Relaxed structures from a DFT study of Se on O's site in Ta2O5 (C2/c)

They can include metastable forms and reference structures, such as a clean host or a free molecule. Learned potentials proposed many of the starting structures, and made any amorphous part.

A periodic cell (O49SeTa20, charge +5, atomic moments summing to 0.8 μB), relaxed in r2SCAN:
70
Lattice="6.4114 -7.3006 0.0282 -7.7548 -2.4335 5.341 -5.068 -7.3006 -5.3974" pbc="T T T"
Ta -0.801 -13.508 -4.317
Ta -3.516 -6.124 -4.053
Ta -3.588 -10.977 -3.974
O -5.396 -6.714 -4.003
O -1.779 -14.927 -3.357
O -1.719 -10.123 -3.355
O -4.235 -9.454 -2.89
O 1.968 -11.895 -2.632
O -7.152 -9.995 -2.553
O -0.879 -7.551 -2.504
O -0.6 -12.529 -2.399
O -3.163 -11.808 -2.014
O 3.178 -9.263 -2.036
O -3.386 -6.902 -1.983
Se -5.498 -5.686 -1.677
Ta -1.478 -10.806 -1.378
Ta -7.88 -8.541 -1.431
O -6.07 -7.781 -1.353
Ta -1.513 -6.057 -1.405
O -5.989 -12.555 -1.278
Ta -4.272 -8.577 -1.288
O 0.269 -5.352 -1.332
Ta -4.221 -13.303 -1.236
O 0.374 -10.256 -1.245
Ta 1.96 -6.186 -1.175
Ta 2.254 -10.549 -1.113
O -2.438 -14.244 -0.664
O -8.829 -11.79 -0.687
O 3.991 -6.965 -0.666
O -2.456 -9.314 -0.649
O -2.679 -4.542 -0.631
O -4.963 -14.823 -0.175
O -5.005 -10.011 -0.235
O 1.489 -2.75 -0.174
O 1.445 -7.7 -0.148
O -1.444 -11.857 0.142
O -1.513 -2.21 0.085
O -7.843 -14.28 0.204
O -7.846 -9.448 0.165
O -1.469 -6.973 0.186
O -10.356 -10.084 0.628
O -3.916 -12.462 0.693
O -3.988 -7.572 0.663
O 2.47 -5.271 0.72
O -4.029 -2.82 0.741
O -6.664 -6.707 1.247
Ta -8.481 -6.076 1.207
Ta -8.472 -10.973 1.27
Ta -2.109 -8.45 1.328
Ta -2.07 -3.681 1.298
O -6.705 -11.644 1.405
Ta -4.941 -10.893 1.375
O -0.365 -9.2 1.422
O -0.306 -4.371 1.367
Ta 1.383 -8.483 1.579
Ta -4.893 -6.275 1.8
O -3.109 -10.035 2.013
O -9.623 -7.584 1.983
O -3.14 -5.221 2.052
O -5.606 -4.549 2.439
O -5.641 -9.406 2.512
O 0.761 -6.957 2.56
O -8.47 -5.13 2.807
O -2.147 -7.51 2.909
O -4.606 -2.07 3.378
O -4.682 -6.985 3.492
Ta -2.624 -10.932 3.904
O -0.92 -10.186 4.105
Ta -2.635 -5.994 4.058
Ta -5.585 -3.7 4.084

A periodic cell (O49SeTa20, charge +6), relaxed in HSE06:
70
Lattice="6.4114 -7.3006 0.0282 -7.7548 -2.4335 5.341 -5.068 -7.3006 -5.3974" pbc="T T T"
Ta -0.693 -13.441 -4.108
O -5.35 -6.8 -4.044
Ta -3.611 -6.003 -4.012
Ta -3.543 -10.918 -3.943
O -1.803 -14.942 -3.383
O -1.754 -10.052 -3.391
O 2.093 -11.844 -2.86
O -4.324 -9.464 -2.899
O -7.123 -9.908 -2.66
O -0.77 -12.433 -2.577
O -0.779 -7.534 -2.602
O 3.126 -9.263 -2.111
O -3.27 -6.911 -2.096
O -3.271 -11.81 -2.047
Ta -1.382 -10.953 -1.47
Ta -7.79 -8.449 -1.482
Ta -1.414 -6.049 -1.509
O -6.11 -12.671 -1.374
Ta 2.277 -10.764 -1.438
Ta -4.188 -8.43 -1.411
Ta -4.302 -13.328 -1.332
O 0.431 -10.393 -1.262
O -6.018 -7.769 -1.306
O 0.354 -5.411 -1.316
Ta 2.048 -6.224 -0.941
O -2.482 -14.235 -0.746
O -8.887 -11.842 -0.736
O -2.502 -9.393 -0.724
O 3.963 -6.952 -0.659
O -2.629 -4.544 -0.671
O -4.957 -14.825 -0.217
O 1.451 -2.714 -0.165
O 1.508 -7.834 -0.14
O -1.587 -2.124 0.005
O -7.901 -14.364 0.062
O -1.426 -11.875 0.117
O -5.072 -9.603 0.133
O -7.827 -9.454 0.08
O -1.391 -7.022 0.058
O -3.861 -7.489 0.533
O -3.966 -12.444 0.56
O -10.338 -10.034 0.621
O 2.439 -5.25 0.691
O -4.179 -3.115 0.74
Ta -2.027 -8.472 1.149
Ta -8.449 -10.957 1.194
O -6.835 -6.834 1.217
Ta -8.553 -6.029 1.162
Ta -1.892 -3.534 1.183
O -6.696 -11.68 1.296
Se -4.708 -4.76 1.255
O -0.254 -4.37 1.317
Ta -4.937 -11.02 1.354
O -0.339 -9.267 1.38
Ta -5.405 -7.958 1.479
Ta 1.373 -8.482 1.636
O -3.184 -9.957 1.998
O -9.564 -7.569 1.96
O -3.193 -5.016 2.011
O 0.675 -6.967 2.456
O -5.725 -4.482 2.494
O -5.784 -9.494 2.557
O -2.161 -7.48 2.709
O -8.574 -5.04 2.717
O -4.763 -7.238 3.127
O -4.598 -2.108 3.328
Ta -2.678 -10.784 3.818
Ta -2.766 -6.114 3.924
O -0.944 -10.174 4.065
Ta -5.595 -3.584 4.303

A periodic cell (O49SeTa20, charge +5, net moment 1 μB), relaxed in HSE06:
70
Lattice="6.4114 -7.3006 0.0282 -7.7548 -2.4335 5.341 -5.068 -7.3006 -5.3974" pbc="T T T"
Ta -0.694 -13.438 -4.115
Ta -3.606 -10.923 -3.952
O -5.356 -6.798 -4.037
Ta -3.621 -5.981 -3.979
O -1.781 -14.929 -3.382
O -1.774 -10.045 -3.386
O -4.338 -9.468 -2.888
O 2.102 -11.88 -2.753
O -0.759 -12.425 -2.586
O -7.115 -9.897 -2.636
O -0.774 -7.509 -2.616
O -3.281 -11.819 -2.06
O 3.112 -9.27 -2.085
O -3.256 -6.936 -2.085
Ta -1.395 -10.961 -1.483
Ta -7.794 -8.441 -1.47
Ta -1.417 -6.028 -1.487
Ta -4.305 -13.365 -1.381
O -6.114 -12.677 -1.406
Ta -4.188 -8.439 -1.397
Ta 2.254 -10.741 -1.324
O 0.402 -10.362 -1.252
O -6.008 -7.756 -1.278
O 0.348 -5.37 -1.315
Ta 2.035 -6.182 -0.931
O -8.89 -11.85 -0.755
O -2.496 -14.237 -0.742
O -2.505 -9.419 -0.719
O -2.589 -4.549 -0.666
O 3.946 -6.963 -0.649
O -4.975 -14.796 -0.178
O 1.452 -2.702 -0.165
O 1.424 -7.746 -0.145
O -7.894 -14.368 0.043
O -1.373 -7.051 0.043
O -1.45 -2.108 0.01
O -1.41 -11.909 0.1
O -7.841 -9.464 0.066
O -5.083 -9.596 0.159
O -3.821 -7.523 0.519
O -3.978 -12.43 0.56
O -10.352 -10.027 0.603
O -3.963 -2.833 0.647
O 2.442 -5.226 0.699
Ta -8.488 -10.95 1.201
Ta -2 -8.497 1.153
O -6.918 -6.932 1.237
Ta -8.59 -6.025 1.157
Ta -1.967 -3.484 1.175
O -6.715 -11.661 1.294
Se -4.783 -5.104 1.268
O -0.3 -4.355 1.305
Ta -4.952 -11.029 1.378
O -0.306 -9.288 1.363
Ta -5.391 -7.937 1.481
Ta 1.448 -8.588 1.558
O -3.179 -9.956 1.994
O -9.579 -7.57 1.97
O -3.216 -5.033 1.98
O -5.726 -4.431 2.445
O 0.73 -7.031 2.469
O -5.77 -9.463 2.567
O -2.142 -7.491 2.696
O -8.583 -5.031 2.707
O -4.735 -7.226 3.146
O -4.576 -2.1 3.34
Ta -2.672 -10.78 3.828
Ta -2.766 -6.109 3.906
O -0.936 -10.155 4.034
Ta -5.589 -3.585 4.262

A periodic cell (O49SeTa20, charge +4), relaxed in HSE06:
70
Lattice="6.4114 -7.3006 0.0282 -7.7548 -2.4335 5.341 -5.068 -7.3006 -5.3974" pbc="T T T"
Ta -0.69 -13.429 -4.122
Ta -3.609 -10.914 -3.959
O -5.359 -6.802 -4.042
Ta -3.61 -6.01 -3.991
O -1.774 -14.908 -3.368
O -1.775 -10.044 -3.383
O -4.339 -9.478 -2.872
O 2.097 -11.922 -2.708
O -0.75 -12.418 -2.59
O -7.115 -9.89 -2.622
O -0.769 -7.492 -2.639
O -3.282 -11.822 -2.055
O 3.084 -9.296 -2.064
O -3.248 -6.957 -2.084
Ta -1.398 -10.968 -1.479
Ta -7.798 -8.423 -1.464
Ta -1.414 -6.03 -1.481
Ta -4.33 -13.352 -1.383
O -6.138 -12.676 -1.438
Ta -4.197 -8.445 -1.38
Ta 2.234 -10.792 -1.274
O -6.003 -7.73 -1.279
O 0.345 -5.354 -1.303
O 0.389 -10.351 -1.245
Ta 2.03 -6.168 -0.927
O -8.891 -11.851 -0.773
O -2.517 -14.231 -0.737
O -2.501 -9.444 -0.717
O -2.543 -4.545 -0.667
O 3.942 -6.982 -0.63
O -4.991 -14.774 -0.159
O 1.461 -2.698 -0.167
O 1.401 -7.714 -0.132
O -7.892 -14.366 0.028
O -7.854 -9.473 0.041
O -1.351 -7.077 0.028
O -1.401 -2.133 0.024
O -1.393 -11.934 0.099
O -5.095 -9.556 0.189
O -3.768 -7.545 0.492
O -3.997 -12.397 0.567
O -10.36 -10.033 0.574
O -3.887 -2.728 0.64
O 2.451 -5.215 0.711
Ta -8.517 -10.939 1.181
Ta -1.988 -8.521 1.155
O -7.002 -7.031 1.244
Ta -8.618 -6.031 1.154
Se -4.813 -5.208 1.171
Ta -1.985 -3.501 1.199
O -6.728 -11.625 1.291
O -0.299 -4.353 1.317
Ta -4.968 -10.993 1.411
O -0.286 -9.291 1.361
Ta -5.351 -7.824 1.505
Ta 1.471 -8.595 1.55
O -3.229 -5.056 1.924
O -3.164 -9.97 2.003
O -9.606 -7.573 1.973
O -5.684 -4.402 2.403
O 0.737 -7.03 2.482
O -5.731 -9.4 2.582
O -2.131 -7.505 2.686
O -8.59 -5.048 2.711
O -4.7 -7.197 3.224
O -4.571 -2.074 3.353
Ta -2.686 -10.81 3.854
Ta -2.799 -6.115 3.879
O -0.948 -10.171 4.028
Ta -5.594 -3.617 4.161

A periodic cell (O49SeTa20, charge +3, net moment 1 μB), relaxed in HSE06:
70
Lattice="6.4114 -7.3006 0.0282 -7.7548 -2.4335 5.341 -5.068 -7.3006 -5.3974" pbc="T T T"
Ta -0.777 -13.401 -4.137
O -5.397 -6.782 -4.069
Ta -3.728 -11.033 -3.986
Ta -3.644 -6.104 -3.984
O -1.792 -14.962 -3.384
O -1.737 -10.039 -3.414
O 2.17 -11.819 -2.873
O -4.256 -9.489 -2.863
O -0.778 -12.405 -2.592
O -7.222 -10.02 -2.639
O -0.812 -7.533 -2.555
O 3.183 -9.273 -2.072
O -3.228 -11.791 -2.044
O -3.319 -6.926 -2.037
Ta -1.453 -10.758 -1.675
O 0.33 -10.144 -1.46
Ta -7.832 -8.5 -1.528
Ta 2.184 -10.715 -1.421
O -6.058 -7.794 -1.429
Ta -1.465 -6.076 -1.419
Ta -4.205 -13.368 -1.276
O -5.981 -12.637 -1.31
Ta -4.274 -8.507 -1.327
O 0.31 -5.419 -1.254
Ta 2.042 -6.229 -1.127
O -2.381 -14.229 -0.691
O -8.817 -11.808 -0.692
O -2.443 -9.409 -0.673
O -2.677 -4.581 -0.707
O 3.959 -6.979 -0.631
Se -5.725 -5.337 -0.4
O -4.967 -9.959 -0.22
O -4.884 -14.817 -0.136
O 1.427 -7.71 -0.131
O 1.466 -2.729 -0.113
O -0.914 -12.052 -0.007
O -7.821 -14.322 0.139
O -7.821 -9.411 0.084
O -1.487 -7.026 0.139
O -1.531 -2.246 0.052
O -3.762 -12.391 0.615
O -10.338 -10.053 0.628
O -4.062 -2.871 0.613
O -3.994 -7.62 0.675
O 2.421 -5.259 0.727
Ta -8.45 -10.86 1.176
Ta -2.23 -3.717 1.224
O -6.68 -11.574 1.322
Ta -2.098 -8.49 1.288
Ta -8.554 -6.156 1.27
O -0.418 -4.379 1.297
Ta -4.909 -10.856 1.357
O -0.353 -9.238 1.392
Ta 1.416 -8.595 1.519
O -6.778 -6.886 1.528
Ta -4.976 -6.406 1.844
O -3.102 -10.021 2.003
O -9.522 -7.611 2.001
O -3.2 -5.268 2.036
O -5.588 -9.387 2.515
O 0.801 -7.03 2.56
O -5.62 -4.674 2.565
O -8.51 -5.063 2.729
O -2.128 -7.519 2.841
O -4.609 -2.117 3.344
O -4.622 -7.025 3.58
Ta -2.709 -10.9 3.953
Ta -2.655 -6.024 4.018
O -0.95 -10.235 4.082
Ta -5.607 -3.689 4.127

A periodic cell (O49SeTa20, charge +2), relaxed in HSE06:
70
Lattice="6.4114 -7.3006 0.0282 -7.7548 -2.4335 5.341 -5.068 -7.3006 -5.3974" pbc="T T T"
Ta -0.779 -13.413 -4.141
O -5.392 -6.768 -4.052
Ta -3.698 -11.024 -3.973
Ta -3.638 -6.086 -3.968
O -1.792 -14.964 -3.383
O -1.744 -10.048 -3.389
O 2.194 -11.795 -2.878
O -4.237 -9.491 -2.857
O -0.819 -12.385 -2.637
O -7.258 -10.059 -2.626
O -0.811 -7.533 -2.547
O -3.242 -11.797 -2.027
O 3.182 -9.278 -2.047
O -3.32 -6.923 -2.028
Ta -1.439 -10.807 -1.6
O 0.33 -10.124 -1.461
Ta -7.865 -8.535 -1.509
O -6.075 -7.954 -1.483
Ta 2.154 -10.74 -1.382
Ta -1.461 -6.067 -1.424
Ta -4.218 -13.367 -1.275
O -5.997 -12.65 -1.313
Ta -4.276 -8.514 -1.319
O 0.312 -5.403 -1.263
Ta 2.054 -6.187 -1.153
O -2.388 -14.236 -0.689
O -8.827 -11.813 -0.684
O -2.439 -9.416 -0.668
O -2.648 -4.573 -0.704
O 3.956 -6.975 -0.642
Se -5.682 -5.388 -0.47
O -4.938 -9.979 -0.197
O -4.889 -14.825 -0.138
O 1.428 -7.666 -0.132
O 1.464 -2.721 -0.103
O -0.94 -12.021 -0.012
O -7.823 -14.333 0.121
O -7.847 -9.435 0.1
O -1.482 -7.021 0.134
O -1.495 -2.233 0.067
O -3.774 -12.4 0.62
O -10.347 -10.052 0.647
O -4.013 -2.812 0.621
O -3.983 -7.624 0.67
O 2.429 -5.251 0.712
Ta -8.472 -10.902 1.207
Ta -8.534 -6.135 1.247
Ta -2.209 -3.714 1.221
O -6.689 -11.585 1.327
Ta -2.097 -8.492 1.281
O -0.395 -4.37 1.312
Ta -4.914 -10.875 1.379
O -0.346 -9.225 1.378
Ta 1.428 -8.576 1.495
O -6.775 -6.869 1.533
Ta -4.975 -6.341 1.772
O -3.104 -10.018 2.001
O -9.506 -7.602 1.992
O -3.187 -5.26 2.022
O -5.598 -9.398 2.515
O 0.803 -7.022 2.56
O -5.623 -4.659 2.596
O -8.509 -5.056 2.724
O -2.12 -7.519 2.831
O -4.631 -2.11 3.342
O -4.617 -7.009 3.538
Ta -2.722 -10.909 3.95
Ta -2.681 -6.029 4.007
O -0.964 -10.224 4.078
Ta -5.623 -3.67 4.14

A periodic cell (O49SeTa20, charge +1, net moment 1 μB), relaxed in HSE06:
70
Lattice="6.4114 -7.3006 0.0282 -7.7548 -2.4335 5.341 -5.068 -7.3006 -5.3974" pbc="T T T"
Ta -0.772 -13.413 -4.112
Ta -3.648 -10.996 -3.957
O -5.381 -6.733 -4.006
Ta -3.605 -6.05 -3.974
O -1.789 -14.963 -3.386
O -1.778 -10.06 -3.382
O 2.229 -11.74 -2.924
O -4.247 -9.467 -2.849
O -0.837 -12.394 -2.602
O -7.271 -10.06 -2.631
O -0.793 -7.542 -2.548
O -3.276 -11.802 -2.022
O 3.195 -9.249 -2.03
O -3.291 -6.921 -2.032
Ta -1.443 -10.886 -1.461
Ta -7.884 -8.551 -1.48
O -6.096 -7.994 -1.46
Ta 2.172 -10.73 -1.385
O 0.342 -10.186 -1.405
Ta -1.439 -6.045 -1.443
Ta -4.236 -13.373 -1.282
O -6.014 -12.659 -1.329
Ta -4.268 -8.499 -1.308
O 0.34 -5.393 -1.285
Ta 2.08 -6.171 -1.167
O -2.42 -14.255 -0.692
O -8.838 -11.831 -0.697
O -2.443 -9.369 -0.699
O -2.532 -4.509 -0.738
O 3.973 -6.957 -0.635
Se -5.349 -5.533 -0.601
O -4.919 -14.871 -0.188
O -4.924 -9.994 -0.2
O 1.445 -7.653 -0.137
O 1.461 -2.72 -0.118
O -7.829 -14.331 0.129
O -1.396 -11.908 0.092
O -7.873 -9.477 0.098
O -1.484 -6.997 0.124
O -1.481 -2.185 0.1
O -10.355 -10.063 0.638
O -4.002 -2.818 0.608
O -3.918 -12.472 0.659
O -3.964 -7.683 0.725
O 2.441 -5.237 0.713
Ta -8.504 -10.958 1.242
Ta -8.529 -6.069 1.23
Ta -2.17 -3.71 1.218
O -6.706 -11.594 1.343
O -0.338 -9.217 1.345
Ta -2.109 -8.486 1.267
O -0.362 -4.343 1.33
Ta -4.924 -10.894 1.372
Ta 1.431 -8.575 1.478
O -6.777 -6.825 1.483
Ta -4.983 -6.282 1.735
O -3.094 -10.033 1.992
O -9.511 -7.622 1.962
O -3.166 -5.255 2.008
O -5.603 -9.41 2.523
O 0.802 -7.029 2.549
O -5.619 -4.638 2.57
O -2.099 -7.533 2.832
O -8.529 -5.085 2.773
O -4.641 -2.117 3.331
O -4.592 -7.015 3.497
Ta -2.724 -10.899 3.956
Ta -2.694 -6.048 3.999
O -0.957 -10.22 4.064
Ta -5.621 -3.662 4.149

A periodic cell (O49SeTa20), relaxed in HSE06:
70
Lattice="6.4114 -7.3006 0.0282 -7.7548 -2.4335 5.341 -5.068 -7.3006 -5.3974" pbc="T T T"
Ta -0.782 -13.398 -4.106
O -5.384 -6.715 -3.987
Ta -3.594 -6.051 -3.979
Ta -3.648 -10.952 -3.913
O -1.788 -14.96 -3.39
O -1.777 -10.047 -3.365
O 2.234 -11.74 -2.946
O -4.242 -9.44 -2.784
O -0.856 -12.387 -2.595
O -7.294 -10.069 -2.632
O -0.723 -7.534 -2.56
O -3.197 -6.957 -2.09
O -3.285 -11.8 -2.01
O 3.182 -9.278 -2.017
Ta -7.915 -8.552 -1.482
O -6.132 -8.02 -1.476
O -6.037 -12.677 -1.353
Ta -1.442 -10.882 -1.427
Ta 2.161 -10.778 -1.378
O 0.342 -10.184 -1.4
Ta -1.429 -6.049 -1.446
Ta -4.257 -13.367 -1.278
Ta -4.283 -8.403 -1.256
O 0.35 -5.385 -1.284
Ta 2.104 -6.116 -1.192
O -2.426 -14.249 -0.688
O -8.844 -11.836 -0.706
O -2.438 -9.355 -0.699
O -2.478 -4.497 -0.749
O 3.977 -6.951 -0.633
Se -5.307 -5.604 -0.633
O -4.92 -14.89 -0.205
O -4.916 -9.971 -0.184
O 1.461 -7.615 -0.131
O 1.453 -2.698 -0.092
O -7.837 -14.328 0.123
O -1.495 -11.868 0.132
O -7.879 -9.479 0.094
O -1.486 -7.003 0.121
O -1.48 -2.17 0.119
O -10.345 -10.065 0.63
O -4 -2.824 0.603
O -3.961 -12.493 0.66
O 2.441 -5.205 0.719
O -3.94 -7.766 0.782
Ta -8.498 -10.959 1.245
Ta -8.515 -6.074 1.235
Ta -2.162 -3.707 1.214
O -6.706 -11.604 1.318
O -0.322 -9.23 1.329
Ta -2.106 -8.507 1.272
Ta -4.924 -10.902 1.367
Ta 1.435 -8.559 1.45
O -0.353 -4.325 1.351
O -6.8 -6.846 1.503
Ta -4.988 -6.222 1.611
O -3.084 -10.063 2.002
O -9.515 -7.629 1.953
O -3.155 -5.26 1.985
O -5.598 -9.434 2.541
O 0.807 -7.033 2.553
O -5.614 -4.647 2.582
O -2.077 -7.552 2.834
O -8.538 -5.104 2.792
O -4.655 -2.116 3.326
O -4.581 -7.009 3.455
Ta -2.742 -10.909 3.955
Ta -2.733 -6.066 3.976
O -0.97 -10.23 4.06
Ta -5.628 -3.66 4.147

A periodic cell (O49SeTa20, charge +6), relaxed in DD-RSH-CAM:
70
Lattice="6.4114 -7.3006 0.0282 -7.7548 -2.4335 5.341 -5.068 -7.3006 -5.3974" pbc="T T T"
Ta -0.697 -13.436 -4.117
O -5.354 -6.765 -4.05
Ta -3.608 -6.003 -4.008
Ta -3.529 -10.917 -3.936
O -1.804 -14.926 -3.368
O -1.752 -10.044 -3.382
O 2.109 -11.848 -2.853
O -4.303 -9.478 -2.879
O -7.134 -9.89 -2.683
O -0.783 -12.418 -2.601
O -0.79 -7.523 -2.624
O -3.264 -11.819 -2.052
O 3.116 -9.268 -2.116
O -3.273 -6.923 -2.102
Ta -1.378 -10.961 -1.474
Ta -7.784 -8.448 -1.486
Ta -1.419 -6.057 -1.521
O -6.104 -12.697 -1.371
Ta 2.281 -10.773 -1.437
Ta -4.181 -8.439 -1.404
Ta -4.293 -13.331 -1.321
O 0.435 -10.428 -1.255
O -6.012 -7.799 -1.307
O 0.347 -5.452 -1.307
Ta 2.048 -6.23 -0.936
O -2.484 -14.239 -0.738
O -8.884 -11.842 -0.73
O -2.503 -9.407 -0.714
O 3.962 -6.961 -0.652
O -2.623 -4.54 -0.668
O -4.943 -14.816 -0.199
O 1.524 -7.828 -0.118
O 1.472 -2.7 -0.142
O -7.914 -14.369 0.041
O -1.416 -7.032 0.038
O -1.607 -2.132 -0.012
O -1.44 -11.892 0.1
O -7.836 -9.464 0.06
O -5.067 -9.599 0.153
O -3.862 -7.508 0.53
O -3.969 -12.436 0.552
O -10.338 -10.025 0.607
O 2.439 -5.246 0.681
O -4.189 -3.126 0.746
Ta -2.031 -8.466 1.141
Ta -8.449 -10.949 1.185
O -6.863 -6.844 1.221
Ta -8.558 -6.033 1.154
Ta -1.882 -3.53 1.174
O -6.698 -11.655 1.295
Se -4.683 -4.74 1.268
O -0.243 -4.336 1.314
Ta -4.938 -11.02 1.359
O -0.341 -9.232 1.387
Ta -5.416 -7.947 1.484
Ta 1.37 -8.469 1.651
O -3.182 -9.956 2.007
O -9.573 -7.563 1.968
O -3.185 -4.995 2.016
O 0.687 -6.97 2.475
O -5.69 -4.466 2.503
O -5.771 -9.494 2.564
O -2.183 -7.465 2.689
O -8.592 -5.033 2.697
O -4.779 -7.249 3.131
O -4.596 -2.104 3.326
Ta -2.682 -10.789 3.81
Ta -2.76 -6.11 3.919
O -0.948 -10.207 4.064
Ta -5.594 -3.588 4.307

A periodic cell (O49SeTa20, charge +5, net moment 1 μB), relaxed in DD-RSH-CAM:
70
Lattice="6.4114 -7.3006 0.0282 -7.7548 -2.4335 5.341 -5.068 -7.3006 -5.3974" pbc="T T T"
Ta -0.699 -13.435 -4.124
O -5.36 -6.763 -4.041
Ta -3.621 -5.974 -3.969
Ta -3.599 -10.923 -3.945
O -1.78 -14.919 -3.373
O -1.772 -10.036 -3.377
O -4.319 -9.481 -2.868
O 2.12 -11.88 -2.741
O -7.126 -9.883 -2.657
O -0.775 -12.412 -2.608
O -0.788 -7.499 -2.632
O -3.278 -11.829 -2.067
O 3.106 -9.271 -2.09
O -3.262 -6.945 -2.087
Ta -1.394 -10.97 -1.489
Ta -7.792 -8.447 -1.474
Ta -1.424 -6.033 -1.496
Ta -4.294 -13.375 -1.371
O -6.106 -12.707 -1.402
Ta -4.182 -8.448 -1.389
Ta 2.258 -10.74 -1.322
O -6.005 -7.79 -1.277
O 0.34 -5.407 -1.31
O 0.404 -10.396 -1.246
Ta 2.035 -6.188 -0.933
O -2.496 -14.244 -0.735
O -8.888 -11.851 -0.747
O -2.504 -9.43 -0.711
O -2.586 -4.545 -0.662
O 3.946 -6.97 -0.645
O -4.959 -14.79 -0.159
O 1.439 -7.738 -0.127
O 1.471 -2.685 -0.142
O -7.908 -14.374 0.023
O -1.398 -7.059 0.026
O -1.462 -2.111 -0.009
O -1.428 -11.923 0.082
O -7.849 -9.474 0.051
O -5.076 -9.596 0.176
O -3.827 -7.54 0.519
O -3.979 -12.425 0.555
O -10.351 -10.018 0.597
O -3.963 -2.826 0.643
O 2.44 -5.221 0.685
Ta -2.004 -8.491 1.145
Ta -8.486 -10.943 1.198
O -6.93 -6.93 1.236
Ta -8.592 -6.03 1.15
Ta -1.965 -3.473 1.161
O -6.716 -11.636 1.296
Se -4.767 -5.092 1.295
O -0.296 -4.319 1.299
Ta -4.951 -11.031 1.381
O -0.307 -9.254 1.366
Ta -5.402 -7.934 1.482
Ta 1.45 -8.584 1.564
O -3.175 -9.955 2
O -9.584 -7.563 1.978
O -3.214 -5.016 1.989
O 0.746 -7.042 2.489
O -5.702 -4.428 2.461
O -5.759 -9.463 2.57
O -2.166 -7.477 2.677
O -8.598 -5.024 2.687
O -4.752 -7.236 3.145
O -4.573 -2.103 3.334
Ta -2.672 -10.781 3.817
Ta -2.759 -6.107 3.903
O -0.936 -10.185 4.03
Ta -5.584 -3.582 4.275

A periodic cell (O49SeTa20, charge +4), relaxed in DD-RSH-CAM:
70
Lattice="6.4114 -7.3006 0.0282 -7.7548 -2.4335 5.341 -5.068 -7.3006 -5.3974" pbc="T T T"
Ta -0.697 -13.425 -4.131
Ta -3.6 -10.913 -3.953
O -5.362 -6.766 -4.044
Ta -3.608 -6.006 -3.982
O -1.774 -14.901 -3.361
O -1.773 -10.034 -3.375
O -4.32 -9.489 -2.853
O 2.114 -11.924 -2.696
O -0.784 -7.482 -2.655
O -0.766 -12.408 -2.61
O -7.126 -9.88 -2.644
O -3.28 -11.831 -2.062
O 3.078 -9.299 -2.072
O -3.253 -6.966 -2.087
Ta -1.399 -10.975 -1.483
Ta -7.799 -8.432 -1.471
Ta -1.422 -6.035 -1.484
Ta -4.323 -13.358 -1.372
O -6.134 -12.709 -1.437
Ta -4.193 -8.453 -1.373
Ta 2.236 -10.791 -1.273
O -6.003 -7.765 -1.282
O 0.339 -5.39 -1.301
O 0.39 -10.383 -1.243
Ta 2.031 -6.177 -0.93
O -8.889 -11.856 -0.768
O -2.513 -14.24 -0.73
O -2.501 -9.452 -0.708
O -2.546 -4.545 -0.663
O 3.941 -6.991 -0.625
O -4.974 -14.766 -0.139
O 1.413 -7.706 -0.114
O 1.478 -2.684 -0.146
O -7.906 -14.375 0.01
O -7.864 -9.479 0.026
O -1.372 -7.088 0.012
O -1.416 -2.138 0.003
O -1.412 -11.946 0.083
O -5.088 -9.546 0.207
O -3.778 -7.554 0.492
O -3.998 -12.389 0.564
O -10.358 -10.023 0.569
O -3.89 -2.722 0.633
O 2.446 -5.211 0.697
Ta -8.617 -6.033 1.15
Ta -8.516 -10.933 1.177
Ta -1.993 -8.518 1.151
O -6.998 -7.021 1.245
Se -4.799 -5.197 1.197
Ta -1.987 -3.491 1.186
O -6.725 -11.592 1.291
O -0.296 -4.316 1.314
Ta -4.963 -10.987 1.414
O -0.287 -9.261 1.365
Ta -5.351 -7.821 1.51
Ta 1.473 -8.592 1.557
O -3.226 -5.043 1.931
O -3.162 -9.966 2.009
O -9.607 -7.569 1.981
O -5.666 -4.404 2.419
O 0.754 -7.04 2.505
O -5.715 -9.393 2.583
O -2.151 -7.494 2.668
O -8.604 -5.04 2.691
O -4.706 -7.205 3.225
O -4.57 -2.079 3.347
Ta -2.687 -10.814 3.843
Ta -2.798 -6.119 3.876
O -0.948 -10.204 4.026
Ta -5.589 -3.616 4.172

A periodic cell (O49SeTa20, charge +3, net moment 1 μB), relaxed in DD-RSH-CAM:
70
Lattice="6.4114 -7.3006 0.0282 -7.7548 -2.4335 5.341 -5.068 -7.3006 -5.3974" pbc="T T T"
Ta -0.781 -13.39 -4.146
O -5.399 -6.748 -4.067
Ta -3.732 -11.032 -3.981
Ta -3.643 -6.1 -3.979
O -1.79 -14.948 -3.372
O -1.734 -10.024 -3.408
O 2.183 -11.827 -2.859
O -4.243 -9.501 -2.844
O -7.241 -10.01 -2.661
O -0.787 -12.393 -2.609
O -0.825 -7.524 -2.574
O -3.226 -11.798 -2.052
O 3.182 -9.284 -2.08
O -3.317 -6.939 -2.045
Ta -1.455 -10.751 -1.693
O 0.331 -10.163 -1.468
Ta -7.833 -8.504 -1.539
Ta 2.188 -10.719 -1.417
O -6.056 -7.83 -1.434
Ta -1.467 -6.085 -1.427
Ta -4.197 -13.37 -1.265
O -5.981 -12.671 -1.309
Ta -4.27 -8.516 -1.321
O 0.307 -5.456 -1.253
Ta 2.045 -6.233 -1.122
O -2.377 -14.234 -0.683
O -8.815 -11.813 -0.685
O -2.438 -9.416 -0.668
O -2.675 -4.587 -0.702
O 3.96 -6.988 -0.621
Se -5.728 -5.327 -0.394
O -4.947 -9.952 -0.199
O -4.869 -14.807 -0.116
O 1.446 -7.704 -0.113
O 1.483 -2.72 -0.09
O -0.914 -12.059 -0.025
O -1.546 -2.254 0.034
O -7.836 -14.33 0.118
O -7.835 -9.416 0.063
O -1.507 -7.036 0.123
O -3.759 -12.386 0.609
O -10.338 -10.043 0.619
O -4.06 -2.863 0.608
O -3.995 -7.616 0.673
O 2.419 -5.254 0.719
Ta -8.448 -10.852 1.166
Ta -2.237 -3.713 1.213
O -6.679 -11.542 1.318
Ta -2.102 -8.484 1.284
Ta -8.562 -6.16 1.275
O -0.421 -4.349 1.295
Ta -4.905 -10.851 1.37
O -0.353 -9.201 1.397
Ta 1.418 -8.589 1.527
O -6.782 -6.86 1.536
Ta -4.974 -6.406 1.856
O -3.101 -10.014 2.008
O -9.523 -7.606 2.011
O -3.198 -5.259 2.041
O -5.575 -9.398 2.531
O 0.82 -7.038 2.583
O -5.609 -4.683 2.588
O -8.524 -5.056 2.715
O -2.143 -7.51 2.824
O -4.612 -2.125 3.333
O -4.626 -7.038 3.573
Ta -2.715 -10.905 3.948
Ta -2.658 -6.027 4.008
Ta -5.605 -3.694 4.136
O -7.364 -2.971 4.056
